Relaxed structures from a DFT study of an O vacancy near the interface of SiO2 on Si0.75Ge0.25(001) strained to Si

They can include metastable forms and reference structures, such as a clean host or a free molecule. Learned potentials proposed many of the starting structures, and made any amorphous part.

A periodic cell (Ge20H6O68Si113, charge +2, net moment 2 μB), relaxed in r2SCAN:
207
Lattice="10.8886 0 0 0 10.8886 0 0.5327 0.1803 30.2467" pbc="T T T"
O 8.3 2.655 0.219
O 2.802 8.148 0.176
Si 4.353 4.114 0.642
Si 3.933 9.261 0.647
Si 1.268 1.127 0.657
Si 7.215 1.522 0.739
Si 1.648 7.072 0.652
Si 9.417 3.73 0.776
Si 7.434 7.306 0.799
Si 9.115 9.015 0.791
Si 2.808 5.402 1.894
Si 5.652 2.738 2.027
Si 8.322 5.454 1.976
Si 0.078 8.16 2.014
Si 5.567 8.153 1.963
Si 2.829 10.873 1.98
Si 0.074 2.566 2.079
Si 8.27 10.812 2.075
Si 4.204 1.37 3.316
Si 1.486 4.018 3.302
Si 4.198 6.751 3.292
Si 6.976 4.103 3.386
Si 9.689 6.748 3.392
Si 1.463 9.521 3.358
Si 6.848 9.515 3.406
Si 9.619 1.263 3.456
Si 2.865 2.723 4.71
Si 2.861 8.147 4.681
Si 8.29 8.151 4.718
Si 8.31 2.719 4.76
Ge 0.137 5.357 4.766
Ge 5.536 5.415 4.755
Ge 0.11 10.813 4.827
Ge 5.503 10.882 4.785
Ge 1.506 1.369 6.147
Si 4.182 4.049 6.148
Ge 1.525 6.795 6.13
Si 4.151 9.482 6.144
Ge 6.931 1.378 6.162
Si 9.65 4.022 6.174
Ge 6.937 6.813 6.151
Si 9.606 9.459 6.176
Si 5.549 2.734 7.547
Si 2.868 5.419 7.549
Si 8.302 5.405 7.527
Si 11.001 8.134 7.531
Si 5.538 8.174 7.538
Si 2.839 10.854 7.54
Si 8.29 10.862 7.55
Si 11.007 2.701 7.567
Si 9.631 1.349 8.918
Si 4.18 1.368 8.867
Si 1.508 4.05 8.894
Si 6.943 4.066 8.897
Si 4.199 6.812 8.91
Si 9.646 6.776 8.878
Si 1.473 9.495 8.887
Si 6.911 9.518 8.895
Si 8.293 8.148 10.231
Si 2.881 2.726 10.283
Si 8.295 2.733 10.303
Ge 5.573 5.428 10.303
Ge 11.003 5.394 10.28
Si 2.847 8.185 10.289
Ge 10.995 10.846 10.307
Ge 5.522 10.9 10.278
Ge 1.529 1.363 11.686
Ge 6.882 1.413 11.705
Si 4.215 4.062 11.698
Si 9.652 4.057 11.706
Ge 1.509 6.781 11.679
Ge 6.973 6.824 11.704
Si 9.593 9.464 11.65
Si 4.161 9.562 11.685
Si 10.937 8.099 13.021
Si 5.557 8.238 13.013
Si 8.222 10.825 12.992
Si 11.037 2.716 13.066
Si 2.907 5.426 13.084
Si 8.336 5.428 13.112
Si 5.535 2.782 13.177
Si 2.858 10.901 13.15
Si 9.597 1.292 14.258
Si 1.419 9.43 14.324
Si 1.549 4.058 14.425
Si 4.26 6.891 14.375
Si 6.88 9.541 14.436
Si 6.975 4.136 14.514
Si 9.649 6.799 14.51
Si 4.179 1.425 14.569
Si 10.896 10.758 15.596
Si 8.379 2.66 15.722
Si 2.809 8.168 15.718
Ge 11.093 5.419 15.844
Ge 5.763 5.75 15.843
Si 8.285 8.241 15.806
Ge 5.584 10.936 15.919
Si 3.02 2.974 15.968
O 1.073 0.908 16.284
Si 10.082 3.623 17.005
Si 4.205 4.613 17.091
Si 1.82 6.591 17.146
Si 3.956 9.638 17.101
Si 9.426 9.774 17.12
Si 7.302 1.179 17.179
Si 0.808 2 17.456
O 2.317 2.619 17.466
Ge 6.934 7.209 17.471
O 3.029 5.615 17.667
O 8.37 10.917 17.666
H 3.02 10.562 17.799
O 5.029 3.987 18.344
H 9.661 3.983 18.37
O 10.007 8.997 18.444
O 6.821 2.034 18.484
O 1.123 7.248 18.46
Si 5.359 8.605 18.606
O 11.183 1.177 18.755
Si 6.346 3.454 19.103
O 7.571 4.523 19.105
O 9.604 6.445 19.173
Si 10.645 7.699 19.188
Si 8.016 6.078 19.326
O 5.981 9.887 19.448
O 4.774 7.574 19.75
Si 10.945 1.221 20.351
O 5.892 3.236 20.623
O 11.035 8.145 20.695
O 9.367 1.165 20.773
O 0.718 2.596 20.847
O 7.704 6.432 20.895
Si 5.679 10.456 20.942
O 4.758 0.885 20.984
O 0.746 10.773 20.974
O 3.302 3.003 21.267
Si 4.541 7.754 21.346
Si 4.783 2.426 21.465
O 1.598 4.973 21.585
O 7.09 10.832 21.615
O 3.03 7.293 21.682
O 4.862 9.295 21.737
Si 10.995 9.449 21.651
Si 1.802 3.355 21.76
Si 8.632 0.255 21.907
O 9.435 9.739 22.007
O 5.522 6.824 22.227
Si 7.025 6.275 22.351
Si 2.355 6.071 22.493
O 7.004 4.752 22.897
O 5.311 2.609 22.991
O 0.904 9.166 23.026
O 8.726 0.999 23.338
O 1.503 2.847 23.268
O 3.512 5.241 23.275
O 7.797 7.2 23.461
O 1.397 6.665 23.649
Si 6.249 3.643 23.812
H 1.971 3.268 23.996
Si 0.805 8.06 24.188
O 10.156 7.755 24.548
Si 8.038 1.364 24.742
O 7.34 2.811 24.653
Si 3.904 5.131 24.825
Si 8.602 7.599 24.777
O 5.328 4.397 24.911
O 6.919 0.237 25.145
O 2.702 4.247 25.489
O 4.052 6.586 25.499
O 1.544 8.557 25.523
O 8.102 8.876 25.622
O 5.544 8.784 25.822
O 9.196 1.51 25.872
O 8.409 6.337 25.863
Si 6.817 9.781 26.038
Si 10.731 1.339 26.375
O 0.624 2.792 26.402
H 2.784 10.596 26.363
Si 4.673 7.624 26.561
Si 1.956 3.626 26.781
Si 2.248 9.293 26.779
Si 8.762 5.947 27.326
O 3.45 8.337 27.324
O 3.025 2.688 27.541
O 5.598 6.768 27.614
O 6.833 10.234 27.593
O 5.297 4.083 27.657
O 1.552 4.883 27.716
O 10.639 0.777 27.909
O 10.192 6.214 27.892
O 5.205 1.413 28.043
O 1.207 9.472 28.004
O 7.646 5.209 28.135
Si 4.457 2.818 28.268
Si 5.993 5.375 28.324
Si 6.079 0.225 28.723
Si 0.568 5.555 28.779
Si 11.113 10.435 28.847
O 9.888 9.539 29.425
O 1.36 6.691 29.573
H 7.716 7.296 29.581
O 5.103 10.125 29.55
O 7.171 0.933 29.669
O 10.744 4.455 29.69
H 2.289 2.121 29.789
O 4.259 3.192 29.835
O 5.718 5.367 29.914
O 0.911 11.005 30.195

A periodic cell (Ge20H6O68Si113, charge +1, net moment 1 μB), relaxed in r2SCAN:
207
Lattice="10.8886 0 0 0 10.8886 0 0.5327 0.1803 30.2467" pbc="T T T"
O 2.804 8.2 0.138
O 8.339 2.712 0.234
Si 4.422 4.08 0.554
Si 1.638 7.112 0.571
Si 3.934 9.317 0.601
Si 1.292 1.325 0.697
Si 7.251 1.571 0.73
Si 7.471 7.385 0.684
Si 9.159 9.14 0.664
Si 9.463 3.771 0.826
Si 2.825 5.401 1.785
Si 2.827 0.049 1.945
Si 8.334 5.54 1.928
Si 0.09 8.233 1.942
Si 5.595 8.193 1.898
Si 5.684 2.773 2.028
Si 8.297 10.848 2.063
Si 0.05 2.607 2.193
Si 4.208 6.767 3.207
Si 4.221 1.406 3.297
Si 1.517 4.081 3.289
Si 9.703 6.822 3.343
Si 1.473 9.567 3.316
Si 7.006 4.161 3.355
Si 6.858 9.545 3.369
Si 9.606 1.272 3.502
Si 2.878 8.17 4.625
Si 2.883 2.764 4.694
Ge 0.15 5.425 4.732
Ge 5.538 5.454 4.718
Si 8.3 8.191 4.696
Si 8.307 2.764 4.763
Ge 0.127 10.822 4.833
Ge 5.517 10.911 4.762
Ge 1.522 1.401 6.131
Si 4.2 4.083 6.131
Si 9.671 4.068 6.149
Ge 1.542 6.839 6.107
Ge 6.946 6.841 6.123
Si 4.162 9.501 6.11
Ge 6.931 1.41 6.154
Si 9.614 9.478 6.175
Si 11.018 2.733 7.548
Si 5.551 2.761 7.541
Si 2.876 5.45 7.53
Si 8.309 5.432 7.51
Si 5.546 8.197 7.519
Si 11.012 8.155 7.526
Si 2.851 10.873 7.519
Si 8.296 10.891 7.539
Si 4.188 1.384 8.858
Si 9.642 1.375 8.905
Si 1.52 4.073 8.881
Si 6.955 4.085 8.887
Si 4.208 6.833 8.898
Si 9.656 6.793 8.87
Si 1.485 9.518 8.877
Si 6.92 9.537 8.883
Si 8.299 8.164 10.222
Si 2.885 2.741 10.273
Si 8.302 2.748 10.295
Ge 5.578 5.442 10.291
Ge 11.009 5.408 10.273
Si 2.853 8.201 10.279
Ge 5.528 10.914 10.271
Ge 11.001 10.865 10.295
Si 9.602 9.475 11.645
Ge 1.537 1.374 11.68
Ge 6.893 1.419 11.705
Si 4.223 4.071 11.693
Si 9.659 4.066 11.702
Ge 1.518 6.794 11.677
Ge 6.98 6.834 11.697
Si 4.169 9.57 11.681
Si 10.943 8.108 13.021
Si 5.558 8.239 13.008
Si 8.228 10.824 12.994
Si 11.042 2.721 13.058
Si 2.915 5.433 13.081
Si 8.339 5.433 13.105
Si 2.862 10.907 13.144
Si 5.538 2.785 13.174
Si 9.609 1.291 14.258
Si 1.428 9.434 14.329
Si 1.556 4.058 14.419
Si 4.268 6.891 14.384
Si 6.884 9.528 14.438
Si 6.979 4.139 14.514
Si 9.651 6.8 14.509
Si 4.184 1.421 14.571
Si 10.898 10.753 15.602
Si 8.379 2.653 15.713
Si 2.813 8.165 15.726
Ge 11.094 5.412 15.836
Si 8.272 8.215 15.818
Ge 5.771 5.747 15.857
Ge 5.583 10.918 15.918
Si 3.02 2.972 15.966
O 1.065 0.894 16.317
Si 10.077 3.618 17
Si 4.207 4.605 17.096
Si 1.814 6.582 17.148
Si 3.97 9.616 17.124
Si 9.42 9.752 17.111
Si 7.303 1.164 17.164
Si 0.805 2.001 17.477
O 2.313 2.624 17.462
Ge 6.945 7.18 17.52
O 3.029 5.61 17.663
O 8.372 10.905 17.655
H 3.034 10.55 17.809
O 5.025 3.981 18.351
H 9.636 3.995 18.354
O 9.996 8.967 18.429
O 6.806 2.013 18.461
O 1.106 7.222 18.463
Si 5.364 8.58 18.649
O 11.195 1.202 18.792
Si 6.32 3.409 19.124
O 7.549 4.475 19.163
O 9.593 6.421 19.204
Si 10.631 7.68 19.197
Si 8.015 6.024 19.404
O 5.965 9.87 19.489
O 4.792 7.539 19.788
Si 10.896 1.247 20.383
O 5.828 3.114 20.615
O 9.305 1.192 20.74
O 11.026 8.153 20.69
O 0.629 2.632 20.903
O 4.62 0.801 21.004
O 7.748 6.327 20.987
Si 5.636 10.436 20.983
O 0.671 10.793 21.019
O 3.217 2.988 21.174
Si 4.667 2.36 21.446
Si 4.582 7.684 21.398
O 1.575 4.997 21.618
O 7.011 10.955 21.636
O 3.051 7.285 21.724
Si 10.898 9.45 21.653
Si 1.761 3.376 21.775
O 4.938 9.217 21.801
Si 8.579 0.281 21.882
O 9.312 9.725 21.882
O 5.539 6.694 22.235
Si 7.025 6.094 22.428
Si 2.329 6.091 22.543
O 6.973 4.523 22.845
O 5.113 2.566 22.989
O 0.723 9.165 23.064
O 8.773 0.987 23.32
O 1.535 2.85 23.283
O 3.469 5.248 23.328
O 7.744 6.905 23.631
O 1.359 6.705 23.669
Si 6.153 3.499 23.81
H 1.99 3.271 24.02
Si 0.664 8.048 24.229
O 10.044 7.667 24.584
O 7.097 2.507 24.658
Si 8.083 1.231 24.755
O 5.343 4.406 24.881
Si 3.92 5.154 24.866
Si 8.606 7.106 24.988
O 7.304 10.751 25.194
O 4.034 6.615 25.531
O 1.384 8.61 25.546
O 2.757 4.25 25.554
O 8.745 5.654 25.729
O 9.241 1.655 25.805
O 7.961 8.249 25.961
O 5.472 8.836 25.96
H 2.904 10.58 26.055
Si 6.945 9.499 26.174
O 0.661 2.939 26.444
Si 4.576 7.659 26.645
Si 2.186 9.457 26.665
Si 10.044 2.495 26.932
Si 2.055 3.633 26.867
Si 9.04 4.899 27.153
O 3.289 8.411 27.31
O 3.085 2.574 27.533
O 5.258 4.102 27.586
O 5.491 6.77 27.679
O 1.117 10.078 27.733
O 6.973 10.137 27.677
O 10.229 5.815 27.849
O 5.364 1.397 27.903
O 1.813 4.831 27.926
O 7.654 5.099 28.005
O 10.332 1.345 28.093
Si 4.553 2.767 28.187
Si 6.071 5.355 28.243
Si 6.166 0.218 28.687
Si 11.026 10.897 28.734
Si 0.626 5.502 28.786
O 9.932 9.85 29.357
O 1.29 6.786 29.518
H 7.715 7.283 29.504
O 5.109 10.199 29.52
O 7.206 0.97 29.67
O 4.453 3.061 29.786
O 10.979 4.419 29.86
O 5.798 5.315 29.857
H 2.364 2.508 30.024
O 0.971 0.436 30.053

A periodic cell (Ge20H6O68Si113, charge +2), relaxed in r2SCAN:
207
Lattice="10.8886 0 0 0 10.8886 0 0.5327 0.1803 30.2467" pbc="T T T"
O 8.301 2.655 0.22
O 2.802 8.15 0.176
Si 4.354 4.115 0.644
Si 3.933 9.262 0.649
Si 1.269 1.13 0.661
Si 7.216 1.523 0.739
Si 1.649 7.073 0.655
Si 9.417 3.731 0.776
Si 7.432 7.306 0.8
Si 9.114 9.013 0.795
Si 2.809 5.403 1.896
Si 5.653 2.738 2.028
Si 8.322 5.454 1.977
Si 0.079 8.16 2.016
Si 5.567 8.154 1.964
Si 2.829 10.873 1.982
Si 0.074 2.569 2.082
Si 8.27 10.812 2.076
Si 4.203 1.371 3.317
Si 1.486 4.021 3.304
Si 4.197 6.753 3.294
Si 6.976 4.104 3.388
Si 9.688 6.749 3.394
Si 1.462 9.523 3.361
Si 6.847 9.517 3.407
Si 9.619 1.265 3.457
Si 2.865 2.724 4.711
Si 2.861 8.148 4.683
Si 8.289 8.152 4.719
Si 8.31 2.72 4.761
Ge 0.137 5.359 4.768
Ge 5.536 5.416 4.756
Ge 0.109 10.815 4.828
Ge 5.502 10.884 4.787
Ge 1.506 1.371 6.149
Si 4.182 4.05 6.149
Ge 1.525 6.796 6.132
Si 4.151 9.483 6.146
Ge 6.931 1.379 6.163
Si 9.649 4.023 6.175
Ge 6.937 6.814 6.152
Si 9.606 9.46 6.178
Si 5.549 2.735 7.548
Si 8.302 5.406 7.528
Si 11.001 8.135 7.532
Si 5.538 8.175 7.539
Si 2.839 10.856 7.541
Si 11.007 2.703 7.568
Si 2.868 5.42 7.55
Si 8.29 10.863 7.551
Si 9.631 1.35 8.919
Si 4.181 1.369 8.868
Si 1.508 4.051 8.895
Si 6.943 4.067 8.898
Si 4.199 6.813 8.911
Si 9.646 6.777 8.879
Si 1.473 9.496 8.888
Si 6.911 9.519 8.896
Si 8.293 8.149 10.231
Si 2.881 2.727 10.284
Si 8.295 2.734 10.303
Ge 5.573 5.429 10.303
Ge 11.003 5.395 10.28
Si 2.847 8.186 10.289
Ge 10.995 10.847 10.308
Ge 5.522 10.901 10.278
Ge 1.529 1.363 11.687
Ge 6.882 1.413 11.705
Si 4.215 4.063 11.699
Si 9.652 4.058 11.707
Ge 1.509 6.782 11.68
Ge 6.974 6.825 11.705
Si 9.593 9.465 11.651
Si 4.161 9.562 11.686
Si 10.937 8.099 13.022
Si 5.557 8.239 13.013
Si 8.222 10.825 12.993
Si 11.038 2.717 13.066
Si 2.908 5.427 13.085
Si 8.337 5.429 13.112
Si 5.535 2.783 13.176
Si 2.858 10.902 13.151
Si 9.598 1.292 14.259
Si 1.419 9.43 14.324
Si 1.55 4.058 14.425
Si 4.26 6.891 14.376
Si 6.881 9.541 14.436
Si 6.976 4.137 14.514
Si 9.65 6.8 14.511
Si 4.18 1.426 14.569
Si 10.897 10.758 15.596
Si 8.379 2.66 15.722
Si 2.81 8.168 15.718
Ge 11.094 5.419 15.844
Ge 5.764 5.75 15.843
Si 8.285 8.241 15.806
Ge 5.585 10.937 15.919
Si 3.021 2.975 15.968
O 1.074 0.909 16.284
Si 10.082 3.623 17.005
Si 4.206 4.613 17.091
Si 1.821 6.591 17.146
Si 3.957 9.639 17.1
Si 9.427 9.774 17.12
Si 7.303 1.179 17.179
Si 0.809 2.001 17.455
O 2.318 2.619 17.466
Ge 6.934 7.21 17.471
O 3.03 5.615 17.667
O 8.371 10.918 17.666
H 3.021 10.563 17.8
O 5.03 3.987 18.344
H 9.661 3.982 18.371
O 10.007 8.998 18.445
O 6.822 2.034 18.485
O 1.124 7.248 18.461
Si 5.359 8.605 18.604
O 11.184 1.177 18.754
Si 6.346 3.453 19.103
O 7.57 4.523 19.108
O 9.604 6.445 19.174
Si 10.646 7.699 19.188
Si 8.017 6.079 19.326
O 5.981 9.885 19.449
O 4.77 7.574 19.747
Si 10.945 1.22 20.35
O 5.89 3.234 20.623
O 11.037 8.144 20.696
O 9.366 1.162 20.77
O 0.715 2.596 20.848
O 7.706 6.434 20.896
Si 5.679 10.453 20.943
O 4.757 0.882 20.988
O 0.747 10.774 20.974
O 3.3 3 21.267
Si 4.539 7.751 21.344
Si 4.782 2.424 21.465
O 1.597 4.972 21.585
O 7.091 10.829 21.617
O 3.027 7.292 21.681
O 4.864 9.291 21.738
Si 10.997 9.448 21.651
Si 1.8 3.353 21.76
Si 8.632 0.252 21.904
O 9.437 9.738 22.008
O 5.517 6.816 22.221
Si 7.022 6.274 22.349
Si 2.353 6.071 22.493
O 7.006 4.75 22.895
O 5.309 2.609 22.992
O 0.908 9.166 23.026
O 8.727 0.999 23.335
O 1.501 2.846 23.269
O 3.511 5.241 23.275
O 7.785 7.201 23.464
O 1.397 6.665 23.65
Si 6.248 3.643 23.81
H 1.974 3.264 23.996
Si 0.802 8.06 24.187
O 10.15 7.755 24.535
Si 8.036 1.362 24.736
O 7.338 2.808 24.652
Si 3.905 5.132 24.825
Si 8.599 7.597 24.775
O 5.331 4.4 24.909
O 6.923 0.232 25.142
O 2.705 4.245 25.49
O 4.049 6.587 25.5
O 1.531 8.553 25.528
O 8.102 8.871 25.627
O 5.544 8.784 25.82
O 9.196 1.513 25.869
O 8.414 6.332 25.86
Si 6.818 9.778 26.039
Si 10.727 1.347 26.38
O 0.621 2.799 26.405
H 2.771 10.599 26.354
Si 4.671 7.626 26.56
Si 1.96 3.631 26.783
Si 2.242 9.295 26.776
Si 8.762 5.947 27.326
O 3.448 8.343 27.319
O 3.023 2.689 27.545
O 5.594 6.77 27.614
O 6.832 10.236 27.592
O 5.294 4.085 27.657
O 1.55 4.887 27.715
O 10.634 0.773 27.91
O 10.19 6.217 27.895
O 5.204 1.415 28.043
O 1.211 9.475 28.011
O 7.644 5.211 28.133
Si 4.457 2.819 28.271
Si 5.991 5.377 28.324
Si 6.078 0.227 28.724
Si 0.566 5.558 28.78
Si 11.114 10.432 28.853
O 9.888 9.537 29.427
O 1.36 6.691 29.575
H 7.715 7.298 29.582
O 5.102 10.127 29.551
O 7.172 0.935 29.667
O 10.744 4.455 29.689
H 2.291 2.122 29.792
O 4.259 3.193 29.836
O 5.718 5.367 29.915
O 0.905 11.013 30.197

A periodic cell (Ge20H6O68Si113), relaxed in r2SCAN:
207
Lattice="10.8886 0 0 0 10.8886 0 0.5327 0.1803 30.2467" pbc="T T T"
O 8.311 2.638 0.234
O 2.813 8.135 0.187
Si 1.279 1.124 0.675
Si 4.358 4.117 0.663
Si 1.662 7.045 0.653
Si 3.94 9.247 0.657
Si 7.224 1.515 0.759
Si 9.428 3.72 0.78
Si 9.107 8.989 0.821
Si 7.455 7.282 0.941
Si 2.807 5.387 1.917
Si 5.655 2.728 2.039
Si 8.323 5.413 2.02
Si 0.086 8.133 2.009
Si 5.558 8.124 1.984
Si 2.835 10.858 1.99
Si 0.072 2.552 2.095
Si 8.27 10.799 2.087
Si 4.208 1.358 3.33
Si 1.488 4 3.322
Si 4.192 6.731 3.321
Si 6.976 4.073 3.423
Si 9.692 6.739 3.402
Si 1.463 9.5 3.364
Si 6.856 9.49 3.413
Si 9.623 1.243 3.474
Si 2.869 2.708 4.718
Si 2.859 8.136 4.691
Si 8.294 8.134 4.72
Si 8.319 2.693 4.777
Ge 0.141 5.342 4.777
Ge 5.537 5.397 4.772
Ge 0.113 10.791 4.832
Ge 5.505 10.866 4.79
Ge 1.527 6.783 6.148
Ge 1.509 1.353 6.158
Ge 6.934 1.359 6.18
Si 4.181 4.032 6.168
Si 9.652 4.009 6.189
Ge 6.943 6.801 6.163
Si 9.605 9.44 6.189
Si 4.152 9.469 6.156
Si 8.303 5.392 7.532
Si 10.999 8.12 7.535
Si 5.541 8.161 7.538
Si 2.84 10.842 7.542
Si 5.551 2.717 7.552
Si 11.01 2.687 7.568
Si 2.868 5.407 7.556
Si 8.292 10.844 7.555
Si 9.633 1.336 8.925
Si 4.182 1.352 8.878
Si 1.506 4.037 8.904
Si 6.944 4.052 8.906
Si 4.201 6.8 8.919
Si 9.647 6.762 8.888
Si 1.474 9.481 8.894
Si 6.912 9.503 8.905
Si 8.294 8.136 10.229
Si 2.882 2.714 10.278
Si 8.297 2.721 10.298
Ge 5.573 5.414 10.298
Ge 11.001 5.38 10.279
Si 2.849 8.174 10.283
Ge 10.995 10.833 10.303
Ge 5.522 10.885 10.276
Ge 1.53 1.351 11.688
Ge 6.884 1.399 11.707
Si 9.651 4.044 11.711
Si 4.214 4.051 11.701
Ge 1.509 6.771 11.681
Ge 6.973 6.812 11.707
Si 4.161 9.548 11.689
Si 9.592 9.452 11.653
Si 10.937 8.089 13.014
Si 5.556 8.225 13.004
Si 8.223 10.814 12.988
Si 11.038 2.705 13.056
Si 2.907 5.417 13.076
Si 8.334 5.417 13.104
Si 2.858 10.89 13.144
Si 5.533 2.771 13.167
Si 9.601 1.279 14.257
Si 1.416 9.42 14.323
Si 1.549 4.047 14.421
Si 4.262 6.879 14.373
Si 6.879 9.528 14.431
Si 6.972 4.126 14.509
Si 9.646 6.792 14.504
Si 4.179 1.416 14.568
Si 10.895 10.747 15.592
Si 8.375 2.649 15.708
Si 2.809 8.157 15.708
Ge 11.092 5.412 15.828
Ge 5.763 5.737 15.839
Si 8.279 8.227 15.798
Ge 5.584 10.926 15.909
Si 3.016 2.964 15.96
O 1.07 0.885 16.305
Si 10.077 3.618 16.988
Si 4.203 4.601 17.083
Si 1.817 6.579 17.134
Si 3.957 9.627 17.091
Si 9.419 9.762 17.105
Si 7.301 1.17 17.167
Si 0.799 2 17.452
O 2.31 2.614 17.463
Ge 6.931 7.2 17.473
O 3.026 5.603 17.661
O 8.367 10.908 17.661
H 3.022 10.55 17.791
O 5.024 3.978 18.342
H 9.651 3.982 18.351
O 1.115 7.234 18.449
O 10.001 8.986 18.432
O 6.821 2.029 18.473
Si 5.356 8.6 18.599
O 11.16 1.204 18.763
Si 6.343 3.445 19.099
O 7.566 4.517 19.107
O 9.598 6.44 19.18
Si 10.642 7.692 19.18
Si 8.008 6.074 19.339
O 5.976 9.883 19.442
O 4.765 7.573 19.744
Si 10.937 1.236 20.361
O 5.891 3.217 20.617
O 11.045 8.149 20.679
O 9.364 1.183 20.803
O 0.721 2.604 20.861
O 7.701 6.419 20.907
Si 5.676 10.452 20.937
O 4.749 0.878 20.98
O 0.744 10.78 20.956
O 3.302 3.005 21.256
Si 4.537 7.748 21.342
Si 4.779 2.419 21.467
O 1.6 4.977 21.598
Si 11.001 9.451 21.639
O 7.089 10.832 21.602
O 3.025 7.29 21.673
O 4.858 9.292 21.729
Si 1.809 3.361 21.773
Si 8.628 0.248 21.921
O 9.438 9.736 21.976
O 5.516 6.82 22.215
Si 7.018 6.266 22.371
Si 2.353 6.081 22.508
O 6.963 4.731 22.876
O 5.297 2.595 22.992
O 0.929 9.178 23
O 1.525 2.842 23.275
O 3.509 5.253 23.288
O 8.709 0.957 23.364
O 7.773 7.163 23.488
O 1.392 6.686 23.649
Si 6.232 3.634 23.821
H 1.947 3.285 24.021
Si 0.773 8.079 24.174
O 10.117 7.804 24.448
O 7.341 2.806 24.631
Si 8.017 1.356 24.764
Si 3.892 5.135 24.846
Si 8.587 7.572 24.818
O 5.303 4.374 24.918
O 6.864 0.273 25.177
O 2.678 4.256 25.489
O 4.052 6.591 25.507
O 1.495 8.579 25.515
O 8.089 8.949 25.517
O 9.186 1.504 25.883
O 8.472 6.407 25.94
O 5.538 8.78 25.862
Si 6.811 9.785 26.042
Si 10.716 1.326 26.406
O 0.666 2.742 26.407
H 2.738 10.614 26.354
Si 4.65 7.625 26.598
Si 1.963 3.63 26.805
Si 2.203 9.31 26.771
O 3.404 8.357 27.307
O 3.078 2.723 27.538
Si 8.658 6.511 27.556
O 6.846 10.242 27.599
O 5.38 4.091 27.708
O 1.532 4.863 27.733
O 5.501 6.775 27.687
O 10.601 0.784 27.949
O 10.207 6.269 27.955
H 8.268 7.839 28.03
O 1.174 9.488 28.006
O 5.219 1.417 28.068
O 7.67 5.386 28.205
Si 4.504 2.845 28.285
Si 6.061 5.412 28.374
Si 6.09 0.221 28.737
Si 0.524 5.578 28.767
Si 11.094 10.437 28.876
O 9.876 9.547 29.465
O 1.412 6.654 29.579
O 5.113 10.116 29.562
O 7.18 0.916 29.694
O 10.784 4.46 29.738
H 2.307 2.12 29.81
O 4.272 3.191 29.855
O 5.707 5.382 29.964
O 0.923 11.004 30.207
